Relaxed structures: GeSb4Se4

The amount of Al in GeSb4Se4 was varied, by putting it in place of one Ge atom in cells of 63 and 36 atoms. In each cell the atoms and the lattice relaxed.

GeSb4Se4 (P-3m1), relaxed in r2SCAN+rVV10 (our DFT code):
{"group": "P-3m1", "cell": {"a": 4.075, "c": 16.974}, "sites": [["Ge", "1a", 0, 0, 0], ["Sb", "2d", "1/3", "2/3", 0.2013], ["Sb", "2d", "1/3", "2/3", 0.5475], ["Se", "2c", 0, 0, 0.2911], ["Se", "2d", "1/3", "2/3", 0.9082]]}

GeSb4Se4 (P-3m1), relaxed in rVV10 (our DFT code):
{"group": "P-3m1", "cell": {"a": 4.182, "c": 16.851}, "sites": [["Ge", "1a", 0, 0, 0], ["Sb", "2d", "1/3", "2/3", 0.207], ["Sb", "2d", "1/3", "2/3", 0.5483], ["Se", "2c", 0, 0, 0.2986], ["Se", "2d", "1/3", "2/3", 0.9052]]}

GeSb4Se4 (P-3m1), relaxed in vdW-DF3-opt1 (Quantum ESPRESSO):
{"group": "P-3m1", "cell": {"a": 4.1, "c": 16.421}, "sites": [["Ge", "1a", 0, 0, 0], ["Sb", "2d", "1/3", "2/3", 0.2067], ["Sb", "2d", "1/3", "2/3", 0.5495], ["Se", "2c", 0, 0, 0.3004], ["Se", "2d", "1/3", "2/3", 0.9057]]}

GeSb4Se4 (P-3m1), relaxed in LDA (CP2K):
{"group": "P-3m1", "cell": {"a": 4.062, "c": 16.114}, "sites": [["Ge", "1a", 0, 0, 0], ["Sb", "2d", "1/3", "2/3", 0.2074], ["Sb", "2d", "1/3", "2/3", 0.5499], ["Se", "2c", 0, 0, 0.3025], ["Se", "2d", "1/3", "2/3", 0.9059]]}

Al substituting for Ge in GeSb4Se4 (P-3m1), 14.3% Al, relaxed in r2SCAN+rVV10 (our DFT code) (doubtful: the k-mesh, or the interpolation on it, may be too coarse):
{"group": "P-3", "cell": {"a": 10.805, "c": 16.673}, "sites": [["Al", "1a", 0, 0, 0], ["Ge", "6g", 0.1377, 0.7139, 0.999], ["Sb", "2d", "1/3", "2/3", 0.2052], ["Sb", "2d", "1/3", "2/3", 0.5478], ["Sb", "6g", 0.0487, 0.2384, 0.5484], ["Sb", "6g", 0.0487, 0.2388, 0.2038], ["Sb", "6g", 0.095, 0.4759, 0.4515], ["Sb", "6g", 0.0953, 0.4785, 0.7984], ["Se", "2c", 0, 0, 0.2958], ["Se", "2d", "1/3", "2/3", 0.9069], ["Se", "6g", 0.0457, 0.2246, 0.9114], ["Se", "6g", 0.0929, 0.4755, 0.0932], ["Se", "6g", 0.1426, 0.7111, 0.7067], ["Se", "6g", 0.1428, 0.7133, 0.2953]]}

Al substituting for Ge in GeSb4Se4 (P-3m1), 14.3% Al, relaxed in rVV10 (our DFT code) (doubtful: the k-mesh, or the interpolation on it, may be too coarse):
{"group": "P-3", "cell": {"a": 11.07, "c": 16.677}, "sites": [["Al", "1a", 0, 0, 0], ["Ge", "6g", 0.1398, 0.4258, 0.0005], ["Sb", "2d", "1/3", "2/3", 0.4511], ["Sb", "2d", "1/3", "2/3", 0.7912], ["Sb", "6g", 0.0484, 0.8099, 0.7921], ["Sb", "6g", 0.0488, 0.8102, 0.451], ["Sb", "6g", 0.0952, 0.6182, 0.2065], ["Sb", "6g", 0.0952, 0.6191, 0.5491], ["Se", "2c", 0, 0, 0.3011], ["Se", "2d", "1/3", "2/3", 0.0955], ["Se", "6g", 0.0453, 0.8208, 0.0909], ["Se", "6g", 0.0938, 0.6173, 0.9046], ["Se", "6g", 0.1425, 0.4287, 0.6992], ["Se", "6g", 0.1429, 0.4307, 0.2994]]}

Al substituting for Ge in GeSb4Se4 (P-3m1), 14.3% Al, relaxed in vdW-DF3-opt1 (Quantum ESPRESSO) (doubtful: the k-mesh, or the interpolation on it, may be too coarse):
{"group": "P-3", "cell": {"a": 10.853, "c": 16.234}, "sites": [["Al", "1a", 0, 0, 0], ["Ge", "6g", 0.141, 0.4261, 0.9992], ["Sb", "2d", "1/3", "2/3", 0.2083], ["Sb", "2d", "1/3", "2/3", 0.5501], ["Sb", "6g", 0.0484, 0.8098, 0.2079], ["Sb", "6g", 0.0487, 0.8102, 0.5503], ["Sb", "6g", 0.0949, 0.6188, 0.7935], ["Sb", "6g", 0.0952, 0.6191, 0.4496], ["Se", "2c", 0, 0, 0.3033], ["Se", "2d", "1/3", "2/3", 0.9051], ["Se", "6g", 0.0458, 0.8199, 0.9089], ["Se", "6g", 0.0947, 0.6181, 0.095], ["Se", "6g", 0.1423, 0.4286, 0.3031], ["Se", "6g", 0.1431, 0.4307, 0.6985]]}

Al substituting for Ge in GeSb4Se4 (P-3m1), 14.3% Al, relaxed in LDA (CP2K) (doubtful: the k-mesh, or the interpolation on it, may be too coarse):
{"group": "P-3", "cell": {"a": 10.748, "c": 15.958}, "sites": [["Al", "1a", 0, 0, 0], ["Ge", "6g", 0.1414, 0.4268, 0], ["Sb", "2d", "1/3", "2/3", 0.4495], ["Sb", "2d", "1/3", "2/3", 0.7913], ["Sb", "6g", 0.0483, 0.8099, 0.7918], ["Sb", "6g", 0.0484, 0.81, 0.4494], ["Sb", "6g", 0.0951, 0.619, 0.2071], ["Sb", "6g", 0.0952, 0.6191, 0.5508], ["Se", "2c", 0, 0, 0.3049], ["Se", "2d", "1/3", "2/3", 0.0946], ["Se", "6g", 0.046, 0.819, 0.0912], ["Se", "6g", 0.0949, 0.6183, 0.9054], ["Se", "6g", 0.1423, 0.4283, 0.6952], ["Se", "6g", 0.1432, 0.4303, 0.3034]]}

Al substituting for Ge in GeSb4Se4 (P-3m1), 25% Al, relaxed in r2SCAN+rVV10 (our DFT code) (doubtful: the k-mesh, or the interpolation on it, may be too coarse):
{"group": "P-3m1", "cell": {"a": 8.158, "c": 16.822}, "sites": [["Al", "1a", 0, 0, 0], ["Ge", "3e", 0, 0.5, 0], ["Sb", "2d", "1/3", "2/3", 0.4501], ["Sb", "2d", "1/3", "2/3", 0.7971], ["Sb", "6i", 0.1657, 0.3313, 0.201], ["Sb", "6i", 0.1674, 0.3349, 0.5472], ["Se", "2c", 0, 0, 0.2925], ["Se", "2d", "1/3", "2/3", 0.0919], ["Se", "6i", 0.0043, 0.5022, 0.7089], ["Se", "6i", 0.1576, 0.3152, 0.912]]}

Al substituting for Ge in GeSb4Se4 (P-3m1), 25% Al, relaxed in rVV10 (our DFT code) (doubtful: the k-mesh, or the interpolation on it, may be too coarse):
{"group": "P-3m1", "cell": {"a": 8.367, "c": 16.725}, "sites": [["Al", "1a", 0, 0, 0], ["Ge", "3e", 0, 0.5, 0], ["Sb", "2d", "1/3", "2/3", 0.449], ["Sb", "2d", "1/3", "2/3", 0.794], ["Sb", "6i", 0.1662, 0.3324, 0.2066], ["Sb", "6i", 0.1675, 0.3349, 0.5479], ["Se", "2c", 0, 0, 0.2997], ["Se", "2d", "1/3", "2/3", 0.0947], ["Se", "6i", 0.0029, 0.5014, 0.7021], ["Se", "6i", 0.1584, 0.3167, 0.909]]}

Al substituting for Ge in GeSb4Se4 (P-3m1), 25% Al, relaxed in vdW-DF3-opt1 (Quantum ESPRESSO) (doubtful: the k-mesh, or the interpolation on it, may be too coarse):
{"group": "P-3m1", "cell": {"a": 8.198, "c": 16.318}, "sites": [["Al", "1a", 0, 0, 0], ["Ge", "3e", 0, 0.5, 0], ["Sb", "2d", "1/3", "2/3", 0.4477], ["Sb", "2d", "1/3", "2/3", 0.7945], ["Sb", "6i", 0.1663, 0.3326, 0.207], ["Sb", "6i", 0.1676, 0.3352, 0.549], ["Se", "2c", 0, 0, 0.302], ["Se", "2d", "1/3", "2/3", 0.0944], ["Se", "6i", 0.0032, 0.5016, 0.6999], ["Se", "6i", 0.1588, 0.3177, 0.909]]}

Al substituting for Ge in GeSb4Se4 (P-3m1), 25% Al, relaxed in LDA (CP2K) (doubtful: the k-mesh, or the interpolation on it, may be too coarse):
{"group": "P-3m1", "cell": {"a": 8.119, "c": 16.051}, "sites": [["Al", "1a", 0, 0, 0], ["Ge", "3e", 0, 0.5, 0], ["Sb", "2d", "1/3", "2/3", 0.4478], ["Sb", "2d", "1/3", "2/3", 0.7938], ["Sb", "6i", 0.1664, 0.3329, 0.2076], ["Sb", "6i", 0.1674, 0.3348, 0.5494], ["Se", "2c", 0, 0, 0.3036], ["Se", "2d", "1/3", "2/3", 0.0941], ["Se", "6i", 0.0023, 0.5012, 0.6979], ["Se", "6i", 0.1596, 0.3191, 0.9088]]}
